Relaxed structures from a DFT study of N on O's site in amorphous InGaZnO4

They can include metastable forms and reference structures, such as a clean host or a free molecule. Learned potentials proposed many of the starting structures, and made any amorphous part.

A periodic cell (Ga24In24NO95Zn24, charge -1), relaxed in HSE06:
168
Lattice="12.747 0 0 0 12.747 0 0 0 12.747" pbc="T T T"
O 2.662 4.338 0.025
In 8.66 1.852 0.128
O 6.786 2.971 0.077
In 7.057 10.17 0.147
O 9.896 3.499 0.228
O 3.826 7 0.24
O 6.773 5.748 0.3
O 10.417 6.989 0.287
O 8.253 12.317 0.274
Zn 5.08 2.059 0.488
Ga 9.996 11.544 0.543
O 6.002 8.377 0.573
O 11.316 0.093 0.71
O 9.056 9.651 0.654
In 3.375 11.626 0.651
In 0.206 3.197 0.783
O 1.573 12.638 1.115
O 1.02 6.651 1.153
Zn 3.92 8.717 1.302
O 4.006 0.816 1.526
O 12.687 10.28 1.48
Zn 6.987 7.13 1.671
Zn 3.383 4.046 1.794
Zn 6.731 4.268 1.766
Zn 10.139 4.007 2.039
Ga 10.342 6.979 2.1
O 8.171 1.726 2.177
O 1.794 2.958 2.2
O 5.091 3.27 2.169
Zn 12.492 12.178 2.152
O 11.626 2.742 2.338
Ga 2.213 1.139 2.363
O 7.041 10.391 2.357
O 3.904 10.469 2.43
O 9.665 11.478 2.51
In 7.811 12.481 2.48
O 11.244 5.514 2.642
O 8.558 7.308 2.706
In 8.978 9.439 2.831
O 8.332 4.424 2.896
O 10.932 8.503 2.92
O 3.454 7.802 2.99
In 1.532 6.87 3.126
Ga 12.405 9.549 3.123
O 6.19 6.103 3.208
Zn 5.094 1.592 3.251
Ga 5.496 10.657 3.337
O 0.608 0.838 3.429
O 3.029 5.192 3.426
O 5.944 12.46 3.614
Ga 4.47 6.444 3.707
O 11.995 11.136 3.948
O 3.232 1.532 3.997
Ga 11.959 2.149 4.043
O 1.132 8.812 3.965
In 8.398 2.587 4.104
Zn 2.968 9.675 4.138
Ga 8.002 5.898 4.171
O 8.391 0.311 4.57
In 2.318 3.461 4.558
In 10.089 11.754 4.635
In 11.409 5.258 4.694
O 5.127 9.547 4.729
O 6.444 2.055 4.837
O 10.258 3.337 4.765
O 8.986 9.852 4.85
O 0.505 6.303 4.856
Zn 0.401 12.363 4.917
O 0.286 3.431 4.994
O 9.669 6.385 4.971
O 2.368 11.506 5.023
O 11.26 0.81 5.113
Ga 6.666 0.228 5.395
Ga 3.22 0.343 5.426
O 7.582 4.545 5.505
O 4.474 6.905 5.466
O 3.954 3.624 5.836
O 7.355 7.233 5.841
Zn 5.866 3.599 5.864
Ga 5.753 8.228 5.867
O 11.549 8.933 6.024
In 9.514 8.191 6.052
O 4.865 12.674 6.051
In 0.556 7.914 6.168
O 2.226 1.317 6.627
Zn 9.642 3.836 6.643
Zn 3.762 5.532 6.596
O 2.227 9.071 6.667
O 10.136 11.696 6.74
O 11.443 4.905 6.85
Zn 1.808 10.902 6.842
O 0.162 12.036 6.813
Ga 0.209 3.82 7.004
O 1.927 4.51 7.015
Ga 7.322 5.713 7.087
O 7.135 12.234 7.096
Zn 11.699 10.472 7.189
In 10.898 0.847 7.276
O 5.633 4.97 7.381
O 9.336 2.129 7.574
O 12.545 2.124 7.585
O 5.528 8.826 7.576
Ga 8.611 11.324 7.712
In 3.156 2.84 7.828
O 8.402 9.495 7.836
O 10.119 7.191 7.938
Ga 1.029 0.587 8.003
O 8.641 4.768 8.053
In 5.231 12.369 8.057
O 3.441 6.794 8.217
O 0.338 7.138 8.251
In 3.601 8.903 8.255
O 4.751 1.652 8.398
Ga 11.581 5.974 8.477
O 2.193 11.901 8.473
O 7.026 6.793 8.785
Zn 10.03 8.942 8.906
O 0.145 4.465 8.968
N 11.651 9.941 9.033
In 1.809 5.717 9.067
In 5.107 5.925 9.189
O 4.622 10.727 9.187
O 11.976 0.337 9.254
O 1.791 1.825 9.312
In 6.868 8.884 9.304
O 9.345 11.868 9.3
In 8.751 2.866 9.441
O 3.437 4.33 9.35
In 8.919 6.306 9.59
Zn 0.211 8.672 9.698
O 2.194 9.335 9.781
In 12.567 2.486 9.887
O 6.704 3.287 9.943
Ga 5.56 1.908 10.03
Ga 11.185 11.498 9.964
O 6.108 0.139 10.082
O 10.692 3.124 10.215
O 10.902 5.972 10.235
Ga 2.081 11.177 10.155
O 8.851 8.272 10.414
O 5.092 7.878 10.526
Zn 8.065 12.304 10.671
O 6.935 10.442 10.759
Ga 5.182 11.433 10.842
O 8.57 1.39 10.914
O 2.003 6.673 10.94
O 8.625 4.762 10.963
Zn 2.532 1.296 11.05
O 5.316 5.243 11.133
Zn 3.716 4.036 11.216
Zn 3.167 8.337 11.233
O 0.569 11.327 11.194
O 3.278 12.188 11.189
O 4.292 2.166 11.404
Ga 10.548 4.463 11.487
Ga 6.944 4.348 11.588
O 12.383 8.382 11.605
O 10.518 10.88 11.615
O 0.712 1.914 11.849
In 10.27 8.759 11.895
Ga 5.481 6.9 12.159
Zn 0.139 0.074 12.334
O 12.294 4.672 12.266
Zn 12.28 6.613 12.484
Zn 0.691 9.776 12.563
Ga 2.252 6.11 12.664
O 2.716 9.634 12.688
O 5.316 11.311 12.665
